Relaxed structures from a DFT study of Ni at the Σ5 (001) twist grain boundary in fcc Rh

They can include metastable forms and reference structures, such as a clean host or a free molecule. Learned potentials proposed many of the starting structures, and made any amorphous part.

A periodic cell (NiRh149, net moment 1.8 μB), relaxed in r2SCAN with the first 20 atoms held:
150
Lattice="6.0093 6.0093 0 -6.0093 6.0093 0 -1.7949 2.9904 29.013" pbc="T T T"
Rh 1.199 3.612 0.053
Rh 1.199 9.621 0.053
Rh -1.803 6.61 1.849
Rh 4.206 6.611 1.849
Rh 0.623 1.818 2.097
Rh -0.586 4.186 2.097
Rh -4.228 5.393 2.096
Rh 1.781 5.392 2.096
Rh 0.623 7.827 2.097
Rh -3.02 9.035 2.098
Rh 2.989 9.035 2.098
Rh -0.586 10.195 2.097
Rh -1.814 4.178 28.816
Rh -4.18 5.386 28.814
Rh -3.021 7.82 28.818
Rh 2.988 7.82 28.818
Rh -5.389 9.029 28.817
Rh 0.62 9.029 28.817
Rh -1.814 10.187 28.816
Rh -4.18 11.394 28.814
Rh -1.206 2.392 3.918
Rh -2.399 4.822 3.917
Rh 3.608 4.822 3.919
Rh -0.012 6.012 3.919
Rh -3.596 7.206 3.919
Rh 2.414 7.208 3.917
Rh -1.206 8.4 3.915
Rh -0.014 12.021 3.918
Rh 1.203 3.605 3.956
Rh 1.203 9.616 3.957
Rh 0.598 1.791 5.834
Rh -0.604 4.208 5.835
Rh -4.204 5.416 5.834
Rh 1.805 5.417 5.835
Rh -1.801 6.609 5.833
Rh 4.202 6.612 5.835
Rh 0.6 7.806 5.832
Rh -2.997 9.011 5.832
Rh 3.013 9.017 5.834
Rh -0.61 10.218 5.832
Rh -1.196 2.404 7.727
Rh 1.2 3.606 7.739
Rh -2.411 4.807 7.735
Rh 0 6.012 7.734
Rh -3.598 7.218 7.735
Rh 2.406 7.217 7.737
Rh -1.196 8.414 7.735
Rh 1.194 9.616 7.738
Rh -2.41 10.81 7.733
Rh 0 12.015 7.736
Rh -0.598 4.216 9.63
Rh -4.207 5.41 9.632
Rh 1.802 5.41 9.632
Rh -1.803 6.614 9.643
Rh 4.202 6.603 9.625
Rh -5.4 7.81 9.631
Rh 0.597 7.815 9.648
Rh -3.001 9.014 9.648
Rh 2.996 9.019 9.631
Rh -0.603 10.213 9.648
Rh -1.203 2.404 11.505
Rh 1.207 3.622 11.546
Rh -2.417 4.814 11.543
Rh 0.003 6.015 11.536
Rh -3.603 7.207 11.536
Rh 2.399 7.195 11.543
Ni -1.203 8.413 11.462
Rh 1.2 9.62 11.539
Rh -2.405 10.816 11.536
Rh 0.014 12.017 11.544
Rh -1.783 6.666 13.328
Rh 0.545 7.836 13.329
Rh -2.948 8.993 13.326
Rh -0.622 10.163 13.329
Rh -0.628 4.199 13.362
Rh 4.231 6.622 13.362
Rh -5.418 7.842 13.362
Rh 3.015 8.988 13.36
Rh -4.206 5.408 13.595
Rh 1.803 5.408 13.595
Rh -1.198 2.396 15.405
Rh -1.198 8.405 15.397
Rh -2.411 5.973 15.625
Rh -4.782 7.183 15.645
Rh 1.235 7.189 15.621
Rh -3.63 9.619 15.623
Rh 2.387 9.625 15.648
Rh 0.017 10.835 15.627
Rh -2.416 11.99 15.649
Rh 0.023 4.819 15.65
Rh -1.795 4.186 17.463
Rh -4.202 5.4 17.495
Rh 1.807 5.4 17.495
Rh -0.597 6.617 17.455
Rh -2.985 7.806 17.456
Rh 3.02 7.808 17.463
Rh -5.413 9 17.464
Rh 0.591 9.003 17.457
Rh -1.798 10.191 17.455
Rh -0.6 12.622 17.463
Rh -1.196 2.395 19.379
Rh -0.003 4.799 19.374
Rh -2.39 6.005 19.373
Rh -4.804 7.209 19.376
Rh 1.204 7.211 19.375
Rh -1.196 8.404 19.374
Rh -3.598 9.598 19.374
Rh 2.41 9.6 19.375
Rh -0.005 10.806 19.373
Rh -2.393 12.012 19.374
Rh -1.804 4.199 21.274
Rh -4.202 5.401 21.277
Rh 1.807 5.401 21.278
Rh -0.591 6.603 21.279
Rh -2.999 7.798 21.275
Rh 3.01 7.798 21.274
Rh -5.405 9.012 21.274
Rh 0.604 9.011 21.274
Rh -1.804 10.208 21.275
Rh -0.59 12.611 21.279
Rh 0.01 4.799 23.18
Rh -2.399 5.996 23.18
Rh -4.804 7.21 23.18
Rh 1.206 7.209 23.18
Rh -7.213 8.405 23.176
Rh -1.203 8.405 23.176
Rh -3.601 9.607 23.177
Rh 2.408 9.606 23.177
Rh 0.01 10.809 23.18
Rh -2.398 12.005 23.18
Rh -1.79 4.2 25.08
Rh -4.204 5.409 25.08
Rh -0.598 6.603 25.078
Rh -2.999 7.798 25.078
Rh 3.011 7.797 25.078
Rh -5.412 9.004 25.08
Rh 0.598 9.004 25.08
Rh -1.789 10.21 25.08
Rh -4.204 11.418 25.08
Rh -0.598 12.612 25.078
Rh 0.001 4.814 26.996
Rh -2.387 6.006 26.995
Rh -4.816 7.2 26.996
Rh 1.193 7.2 26.995
Rh -7.204 8.392 26.997
Rh -1.194 8.393 26.997
Rh -3.601 9.607 26.957
Rh 2.408 9.607 26.958
Rh 0.001 10.823 26.996
Rh -2.387 12.015 26.995

A periodic cell (NiRh149, net moment 1.7 μB), relaxed in r2SCAN with the first 20 atoms held:
150
Lattice="6.0093 6.0093 0 -6.0093 6.0093 0 -1.7949 2.9904 29.013" pbc="T T T"
Rh 1.199 3.612 0.053
Rh 1.199 9.621 0.053
Rh -1.803 6.61 1.849
Rh 4.206 6.611 1.849
Rh 0.623 1.818 2.097
Rh -0.586 4.186 2.097
Rh -4.228 5.393 2.096
Rh 1.781 5.392 2.096
Rh 0.623 7.827 2.097
Rh -3.02 9.035 2.098
Rh 2.989 9.035 2.098
Rh -0.586 10.195 2.097
Rh -1.814 4.178 28.816
Rh -4.18 5.386 28.814
Rh -3.021 7.82 28.818
Rh 2.988 7.82 28.818
Rh -5.389 9.029 28.817
Rh 0.62 9.029 28.817
Rh -1.814 10.187 28.816
Rh -4.18 11.394 28.814
Rh -1.206 2.391 3.916
Rh -2.4 4.821 3.919
Rh 3.609 4.822 3.918
Rh -0.013 6.012 3.919
Rh -3.595 7.206 3.918
Rh 2.414 7.207 3.918
Rh -1.206 8.401 3.916
Rh -0.012 12.021 3.919
Rh 1.203 3.606 3.957
Rh 1.203 9.616 3.956
Rh 0.6 1.795 5.832
Rh -0.608 4.209 5.832
Rh -4.204 5.416 5.837
Rh 1.805 5.416 5.837
Rh -1.802 6.609 5.833
Rh 4.207 6.61 5.833
Rh 0.599 7.805 5.832
Rh -2.997 9.012 5.832
Rh 3.012 9.012 5.832
Rh -0.608 10.218 5.832
Rh -1.196 2.404 7.732
Rh 1.196 3.607 7.738
Rh -2.41 4.802 7.734
Rh 0 6.01 7.735
Rh -3.599 7.218 7.736
Rh 2.41 7.217 7.736
Rh -1.196 8.413 7.732
Rh 1.195 9.616 7.739
Rh -2.411 10.812 7.734
Rh 0 12.019 7.735
Rh -0.599 4.216 9.639
Rh -4.207 5.41 9.636
Rh 1.802 5.41 9.641
Rh -1.805 6.605 9.633
Rh 4.203 6.603 9.634
Rh -5.402 7.812 9.638
Rh 0.609 7.81 9.639
Rh -3.013 9.018 9.639
Rh 2.998 9.016 9.639
Rh -0.601 10.223 9.638
Rh -1.203 2.404 11.516
Rh -2.411 4.814 11.547
Rh -3.61 7.201 11.547
Rh -1.203 8.414 11.516
Rh 1.206 9.626 11.55
Rh 0.009 12.017 11.548
Rh 1.203 3.621 11.557
Rh 0.014 6.01 11.555
Rh 2.402 7.196 11.555
Rh -2.416 10.82 11.555
Rh -0.628 4.196 13.389
Rh -1.785 6.63 13.365
Rh 4.232 6.624 13.388
Rh -5.426 7.834 13.364
Rh 0.588 7.841 13.388
Rh -2.991 8.988 13.386
Rh 3.023 8.995 13.362
Rh -0.621 10.2 13.364
Rh -4.206 5.408 13.605
Rh 1.803 5.408 13.612
Rh -1.198 2.396 15.415
Rh -1.198 8.405 15.415
Rh -4.775 7.191 15.647
Rh 0.06 4.822 15.687
Rh -2.407 5.972 15.651
Rh 1.229 7.147 15.681
Rh 2.38 9.616 15.65
Rh -3.625 9.661 15.684
Rh 0.014 10.835 15.653
Rh -2.453 11.987 15.685
Rh -1.794 4.181 17.467
Rh -4.202 5.4 17.506
Ni 1.807 5.4 17.548
Rh -0.593 6.606 17.474
Rh -2.985 7.809 17.467
Rh 3.013 7.802 17.474
Rh -5.407 9.007 17.475
Rh 0.591 9 17.468
Rh -1.802 10.202 17.474
Rh -0.601 12.627 17.467
Rh -1.196 2.395 19.384
Rh 0.006 4.801 19.365
Rh -2.39 6.005 19.382
Rh -4.806 7.21 19.384
Rh 1.207 7.198 19.367
Rh -1.196 8.404 19.382
Rh -3.602 9.61 19.365
Rh 2.412 9.597 19.383
Rh -0.006 10.805 19.382
Rh -2.402 12.009 19.365
Rh -1.8 4.199 21.274
Rh -4.202 5.401 21.282
Rh 1.807 5.401 21.274
Rh -0.589 6.602 21.28
Rh -3 7.802 21.274
Rh 3.009 7.796 21.276
Rh -5.405 9.013 21.275
Rh 0.604 9.007 21.274
Rh -1.805 10.208 21.276
Rh -0.594 12.611 21.279
Rh 0.01 4.8 23.18
Rh -2.4 6 23.178
Rh -4.808 7.208 23.178
Rh 1.207 7.209 23.18
Rh -7.213 8.405 23.178
Rh -1.204 8.405 23.178
Rh -3.603 9.606 23.177
Rh 2.413 9.608 23.175
Rh 0.012 10.804 23.178
Rh -2.398 12.004 23.18
Rh -1.789 4.201 25.081
Rh -4.204 5.408 25.078
Rh -0.598 6.604 25.078
Rh -3 7.797 25.079
Rh 3.012 7.798 25.078
Rh -5.413 9.003 25.08
Rh 0.598 9.004 25.081
Rh -1.789 10.209 25.08
Rh -4.204 11.418 25.081
Rh -0.598 12.611 25.079
Rh 0.001 4.814 26.996
Rh -2.388 6.006 26.994
Rh -4.816 7.199 26.995
Rh 1.194 7.2 26.995
Rh -7.203 8.392 26.998
Rh -1.194 8.392 26.998
Rh -3.602 9.607 26.957
Rh 2.408 9.608 26.957
Rh 0.002 10.823 26.996
Rh -2.387 12.014 26.995

A periodic cell (NiRh149, net moment 1.8 μB), relaxed in r2SCAN with the first 20 atoms held:
150
Lattice="6.0093 6.0093 0 -6.0093 6.0093 0 -1.7949 2.9904 29.013" pbc="T T T"
Rh 1.199 3.612 0.053
Rh 1.199 9.621 0.053
Rh -1.803 6.61 1.849
Rh 4.206 6.611 1.849
Rh 0.623 1.818 2.097
Rh -0.586 4.186 2.097
Rh -4.228 5.393 2.096
Rh 1.781 5.392 2.096
Rh 0.623 7.827 2.097
Rh -3.02 9.035 2.098
Rh 2.989 9.035 2.098
Rh -0.586 10.195 2.097
Rh -1.814 4.178 28.816
Rh -4.18 5.386 28.814
Rh -3.021 7.82 28.818
Rh 2.988 7.82 28.818
Rh -5.389 9.029 28.817
Rh 0.62 9.029 28.817
Rh -1.814 10.187 28.816
Rh -4.18 11.394 28.814
Rh -1.207 2.394 3.916
Rh -2.402 4.825 3.918
Rh 3.609 4.825 3.918
Rh -0.014 6.015 3.918
Rh -3.596 7.21 3.918
Rh 2.413 7.209 3.918
Rh -1.206 8.404 3.916
Rh -0.013 12.024 3.918
Rh 1.202 3.61 3.956
Rh 1.202 9.619 3.956
Rh 0.598 1.801 5.832
Rh -0.61 4.215 5.831
Rh -4.206 5.421 5.837
Rh 1.804 5.423 5.837
Rh -1.805 6.616 5.832
Rh 4.205 6.616 5.832
Rh 0.597 7.811 5.832
Rh -2.999 9.019 5.831
Rh 3.01 9.018 5.831
Rh -0.61 10.225 5.833
Rh -1.198 2.414 7.73
Rh 1.193 3.616 7.737
Rh -2.413 4.811 7.733
Rh -0.003 6.019 7.734
Rh -3.602 7.226 7.735
Rh 2.408 7.226 7.735
Rh -1.2 8.423 7.733
Rh 1.193 9.624 7.739
Rh -2.413 10.823 7.735
Rh -0.002 12.029 7.735
Rh -0.603 4.226 9.638
Rh -4.208 5.421 9.638
Rh 1.796 5.422 9.638
Rh -1.809 6.614 9.631
Rh 4.201 6.62 9.635
Rh -5.406 7.824 9.637
Rh 0.604 7.822 9.635
Rh -3.019 9.031 9.638
Rh 2.995 9.028 9.639
Rh -0.603 10.239 9.637
Rh -1.205 2.426 11.521
Rh -3.616 7.215 11.543
Rh 2.395 7.211 11.55
Rh -1.207 8.427 11.506
Rh 1.201 9.64 11.549
Rh -2.42 10.839 11.547
Rh 0.009 12.034 11.55
Rh 1.19 3.642 11.565
Rh -2.412 4.825 11.555
Rh 0.007 6.017 11.557
Rh -0.639 4.222 13.435
Rh 4.224 6.644 13.366
Rh -1.792 6.652 13.357
Rh 0.579 7.847 13.37
Rh -5.425 7.855 13.374
Rh -2.992 9.013 13.356
Rh 3.016 9.002 13.362
Rh -0.629 10.215 13.364
Rh -4.209 5.416 13.6
Rh 1.778 5.411 13.627
Rh -1.168 2.406 15.422
Rh -1.204 8.393 15.413
Rh -2.373 5.925 15.63
Rh -4.764 7.165 15.648
Rh 1.218 7.153 15.647
Rh -3.654 9.625 15.646
Rh -2.412 11.976 15.647
Ni 0.047 4.814 15.685
Rh 2.39 9.596 15.659
Rh 0.028 10.815 15.658
Rh -1.771 4.168 17.456
Rh -4.187 5.385 17.499
Rh 1.796 5.378 17.501
Rh -0.591 6.588 17.464
Rh -2.976 7.786 17.452
Rh 3.025 7.789 17.462
Rh -5.411 8.988 17.464
Rh 0.595 8.981 17.466
Rh -1.8 10.175 17.459
Rh -0.595 12.613 17.463
Rh -1.192 2.379 19.379
Rh 0 4.781 19.378
Rh -2.384 5.988 19.376
Rh -4.798 7.192 19.379
Rh 1.207 7.194 19.378
Rh -1.195 8.39 19.377
Rh -3.596 9.582 19.375
Rh 2.417 9.583 19.372
Rh -0.001 10.793 19.374
Rh -2.39 11.999 19.373
Rh -1.802 4.187 21.275
Rh -4.201 5.394 21.274
Rh 1.813 5.387 21.277
Rh -0.585 6.591 21.28
Rh -2.996 7.786 21.279
Rh 3.012 7.786 21.277
Rh -5.402 8.997 21.276
Rh 0.613 9.002 21.273
Rh -1.797 10.191 21.272
Rh -0.592 12.597 21.278
Rh 0.013 4.79 23.18
Rh -2.396 5.987 23.18
Rh -4.802 7.2 23.182
Rh 1.209 7.201 23.18
Rh -7.211 8.395 23.176
Rh -1.199 8.395 23.177
Rh -3.598 9.596 23.177
Rh 2.411 9.598 23.178
Rh 0.013 10.8 23.18
Rh -2.396 11.995 23.181
Rh -1.788 4.195 25.08
Rh -4.203 5.402 25.081
Rh -0.595 6.597 25.078
Rh -2.996 7.791 25.08
Rh 3.013 7.791 25.081
Rh -5.411 8.997 25.08
Rh 0.599 8.998 25.081
Rh -1.787 10.203 25.081
Rh -4.202 11.411 25.079
Rh -0.596 12.605 25.079
Rh 0.002 4.81 26.996
Rh -2.386 6.003 26.995
Rh -4.815 7.197 26.995
Rh 1.194 7.196 26.996
Rh -7.202 8.389 26.998
Rh -1.193 8.389 26.997
Rh -3.6 9.604 26.958
Rh 2.409 9.604 26.958
Rh 0.002 10.82 26.997
Rh -2.386 12.012 26.995

A periodic cell (NiRh149, net moment 1.8 μB), relaxed in r2SCAN with the first 20 atoms held:
150
Lattice="6.0093 6.0093 0 -6.0093 6.0093 0 -1.7949 2.9904 29.013" pbc="T T T"
Rh 1.199 3.612 0.053
Rh 1.199 9.621 0.053
Rh -1.803 6.61 1.849
Rh 4.206 6.611 1.849
Rh 0.623 1.818 2.097
Rh -0.586 4.186 2.097
Rh -4.228 5.393 2.096
Rh 1.781 5.392 2.096
Rh 0.623 7.827 2.097
Rh -3.02 9.035 2.098
Rh 2.989 9.035 2.098
Rh -0.586 10.195 2.097
Rh -1.814 4.178 28.816
Rh -4.18 5.386 28.814
Rh -3.021 7.82 28.818
Rh 2.988 7.82 28.818
Rh -5.389 9.029 28.817
Rh 0.62 9.029 28.817
Rh -1.814 10.187 28.816
Rh -4.18 11.394 28.814
Rh -1.21 2.393 3.917
Rh -2.403 4.823 3.918
Rh 3.607 4.822 3.919
Rh -0.016 6.013 3.918
Rh -3.598 7.208 3.918
Rh 2.411 7.206 3.919
Rh -1.209 8.401 3.916
Rh -0.015 12.023 3.919
Rh 1.2 3.607 3.955
Rh 1.2 9.617 3.955
Rh 0.594 1.798 5.833
Rh -0.615 4.211 5.831
Rh -4.21 5.419 5.835
Rh 1.799 5.417 5.837
Rh -1.808 6.612 5.833
Rh 4.201 6.612 5.833
Rh 0.593 7.806 5.83
Rh -3.002 9.014 5.831
Rh 3.005 9.015 5.832
Rh -0.614 10.22 5.832
Rh -1.207 2.408 7.732
Rh 1.187 3.608 7.735
Rh -2.424 4.809 7.737
Rh -0.012 6.008 7.737
Rh -3.605 7.225 7.737
Rh 2.399 7.219 7.735
Rh -1.199 8.413 7.734
Rh 1.187 9.619 7.734
Rh -2.419 10.813 7.734
Rh -0.008 12.023 7.734
Rh -0.61 4.216 9.639
Rh -4.218 5.41 9.637
Rh 1.789 5.414 9.636
Rh -1.816 6.606 9.633
Rh 4.191 6.607 9.63
Rh -5.413 7.813 9.636
Rh 0.593 7.818 9.636
Rh -3.025 9.023 9.641
Rh 2.984 9.02 9.639
Rh -0.613 10.231 9.637
Rh -1.221 2.391 11.51
Rh 0.004 6.013 11.548
Rh -3.626 7.199 11.546
Rh 2.39 7.202 11.548
Rh -1.215 8.427 11.512
Rh -0.011 12.026 11.546
Rh 1.19 3.621 11.551
Rh -2.429 4.808 11.551
Rh 1.187 9.639 11.561
Rh -2.428 10.847 11.555
Ni 4.222 6.654 13.33
Rh -0.629 4.194 13.365
Rh -1.795 6.633 13.356
Rh -5.454 7.824 13.364
Rh 0.567 7.852 13.362
Rh -3.011 8.997 13.352
Rh 3.027 8.964 13.363
Rh -0.67 10.241 13.381
Rh -4.215 5.401 13.598
Rh 1.816 5.437 13.589
Rh -1.193 2.37 15.383
Rh -1.187 8.401 15.409
Rh 0.038 4.818 15.65
Rh -2.398 5.97 15.649
Rh -4.767 7.18 15.64
Rh 1.25 7.184 15.636
Rh -3.613 9.616 15.648
Rh -2.383 11.972 15.579
Rh 2.407 9.617 15.654
Rh 0.048 10.821 15.656
Rh 3.047 7.792 17.449
Rh -1.777 4.177 17.464
Rh -4.186 5.394 17.505
Rh 1.832 5.398 17.49
Rh -0.581 6.612 17.461
Rh -2.973 7.803 17.464
Rh -5.401 8.996 17.462
Rh 0.612 8.994 17.468
Rh -1.781 10.195 17.455
Rh -0.588 12.618 17.454
Rh -1.182 2.388 19.376
Rh 0.014 4.794 19.373
Rh -2.374 5.999 19.376
Rh -4.791 7.205 19.379
Rh 1.22 7.204 19.378
Rh -1.182 8.403 19.377
Rh -3.585 9.596 19.375
Rh 2.426 9.591 19.375
Rh 0.008 10.803 19.377
Rh -2.377 12.009 19.375
Rh -1.79 4.195 21.274
Rh -4.19 5.395 21.277
Rh 1.82 5.398 21.28
Rh -0.578 6.599 21.28
Rh -2.989 7.794 21.274
Rh 3.021 7.795 21.276
Rh -5.393 9.008 21.275
Rh 0.616 9.008 21.276
Rh -1.793 10.205 21.276
Rh -0.579 12.608 21.28
Rh 0.019 4.797 23.181
Rh -2.389 5.993 23.18
Rh -4.795 7.206 23.18
Rh 1.214 7.207 23.181
Rh -7.203 8.402 23.176
Rh -1.196 8.402 23.176
Rh -3.593 9.603 23.178
Rh 2.417 9.604 23.178
Rh 0.019 10.806 23.18
Rh -2.389 12.003 23.181
Rh -1.784 4.199 25.081
Rh -4.198 5.407 25.081
Rh -0.592 6.601 25.078
Rh -2.992 7.795 25.079
Rh 3.017 7.796 25.079
Rh -5.406 9.002 25.081
Rh 0.604 9.002 25.081
Rh -1.784 10.207 25.081
Rh -4.199 11.416 25.081
Rh -0.592 12.61 25.078
Rh 0.004 4.812 26.996
Rh -2.384 6.005 26.995
Rh -4.813 7.199 26.995
Rh 1.196 7.199 26.996
Rh -7.2 8.392 26.997
Rh -1.191 8.392 26.997
Rh -3.598 9.606 26.958
Rh 2.411 9.607 26.958
Rh 0.004 10.822 26.996
Rh -2.384 12.015 26.995

A periodic cell (NiRh149, net moment 1.7 μB), relaxed in r2SCAN with the first 20 atoms held:
150
Lattice="6.0093 6.0093 0 -6.0093 6.0093 0 -1.7949 2.9904 29.013" pbc="T T T"
Rh 1.199 3.612 0.053
Rh 1.199 9.621 0.053
Rh -1.803 6.61 1.849
Rh 4.206 6.611 1.849
Rh 0.623 1.818 2.097
Rh -0.586 4.186 2.097
Rh -4.228 5.393 2.096
Rh 1.781 5.392 2.096
Rh 0.623 7.827 2.097
Rh -3.02 9.035 2.098
Rh 2.989 9.035 2.098
Rh -0.586 10.195 2.097
Rh -1.814 4.178 28.816
Rh -4.18 5.386 28.814
Rh -3.021 7.82 28.818
Rh 2.988 7.82 28.818
Rh -5.389 9.029 28.817
Rh 0.62 9.029 28.817
Rh -1.814 10.187 28.816
Rh -4.18 11.394 28.814
Rh -1.209 2.391 3.916
Rh -2.403 4.82 3.919
Rh 3.606 4.821 3.918
Rh -0.016 6.011 3.918
Rh -3.599 7.206 3.918
Rh 2.411 7.206 3.918
Rh -1.209 8.4 3.916
Rh -0.016 12.021 3.918
Rh 1.2 3.606 3.957
Rh 1.2 9.615 3.956
Rh 0.593 1.794 5.832
Rh -0.615 4.207 5.832
Rh -4.209 5.414 5.837
Rh 1.798 5.415 5.837
Rh -1.808 6.608 5.831
Rh 4.2 6.609 5.832
Rh 0.593 7.804 5.831
Rh -3.004 9.01 5.831
Rh 3.005 9.011 5.832
Rh -0.614 10.217 5.831
Rh -1.206 2.4 7.732
Rh 1.187 3.604 7.737
Rh -2.419 4.8 7.735
Rh -0.01 6.008 7.734
Rh -3.608 7.215 7.735
Rh 2.399 7.215 7.736
Rh -1.205 8.412 7.73
Rh 1.186 9.614 7.738
Rh -2.42 10.81 7.733
Rh -0.009 12.017 7.734
Rh -0.611 4.212 9.635
Rh -4.219 5.41 9.638
Rh 1.79 5.405 9.638
Rh -1.817 6.602 9.633
Rh 4.191 6.598 9.633
Rh -5.411 7.808 9.636
Rh 0.592 7.809 9.64
Rh -3.024 9.015 9.638
Rh 2.982 9.015 9.637
Rh -0.613 10.22 9.637
Rh -1.217 2.401 11.506
Rh -2.426 4.81 11.547
Rh 2.384 7.193 11.547
Rh -1.226 8.413 11.521
Rh -0.004 12.012 11.544
Rh 1.196 3.615 11.559
Rh -0.001 6.005 11.55
Rh -3.622 7.202 11.555
Rh 1.188 9.627 11.552
Rh -2.437 10.808 11.562
Rh -0.634 4.188 13.369
Rh -1.792 6.623 13.364
Rh 4.207 6.624 13.358
Rh -5.449 7.829 13.359
Rh 0.568 7.835 13.366
Rh -3.018 8.979 13.432
Rh 3.009 8.987 13.362
Rh -0.642 10.202 13.374
Rh -4.215 5.405 13.6
Rh 1.8 5.386 13.626
Rh -1.186 2.388 15.413
Rh -1.209 8.434 15.422
Rh 0.055 4.809 15.65
Rh -4.729 7.226 15.629
Rh 1.24 7.187 15.644
Rh -2.417 11.955 15.646
Rh -2.388 5.982 15.658
Ni -3.618 9.647 15.684
Rh 2.401 9.628 15.657
Rh 0.043 10.846 15.653
Rh -1.776 4.185 17.464
Rh -4.186 5.413 17.5
Rh 1.828 5.386 17.501
Rh -0.581 6.617 17.461
Rh -2.969 7.832 17.456
Rh 3.04 7.802 17.46
Rh -5.389 9.01 17.465
Rh 0.605 9.005 17.464
Rh -1.782 10.196 17.463
Rh -0.578 12.634 17.451
Rh -1.182 2.395 19.377
Rh 0.011 4.8 19.377
Rh -2.375 6.01 19.372
Rh -4.789 7.216 19.378
Rh 1.219 7.21 19.375
Rh -1.18 8.407 19.38
Rh -3.582 9.601 19.378
Rh 2.425 9.601 19.374
Rh 0.014 10.814 19.377
Rh -2.374 12.015 19.374
Rh -1.794 4.206 21.273
Rh -4.195 5.401 21.275
Rh 1.822 5.405 21.278
Rh -0.578 6.604 21.282
Rh -2.988 7.799 21.276
Rh 3.027 7.804 21.273
Rh -5.394 9.015 21.276
Rh 0.62 9.009 21.273
Rh -1.789 10.21 21.276
Rh -0.578 12.615 21.283
Rh 0.019 4.803 23.179
Rh -2.39 5.998 23.181
Rh -4.795 7.211 23.18
Rh 1.216 7.212 23.181
Rh -7.203 8.408 23.177
Rh -1.194 8.406 23.176
Rh -3.592 9.609 23.177
Rh 2.417 9.608 23.177
Rh 0.019 10.81 23.182
Rh -2.388 12.008 23.181
Rh -1.784 4.202 25.081
Rh -4.198 5.41 25.081
Rh -0.591 6.604 25.08
Rh -2.993 7.799 25.078
Rh 3.017 7.799 25.079
Rh -5.406 9.006 25.08
Rh 0.604 9.005 25.081
Rh -1.783 10.21 25.08
Rh -4.197 11.419 25.08
Rh -0.591 12.614 25.08
Rh 0.005 4.814 26.997
Rh -2.384 6.007 26.995
Rh -4.813 7.201 26.996
Rh 1.196 7.2 26.995
Rh -7.2 8.393 26.997
Rh -1.191 8.393 26.997
Rh -3.598 9.608 26.958
Rh 2.411 9.608 26.958
Rh 0.004 10.824 26.996
Rh -2.384 12.016 26.995
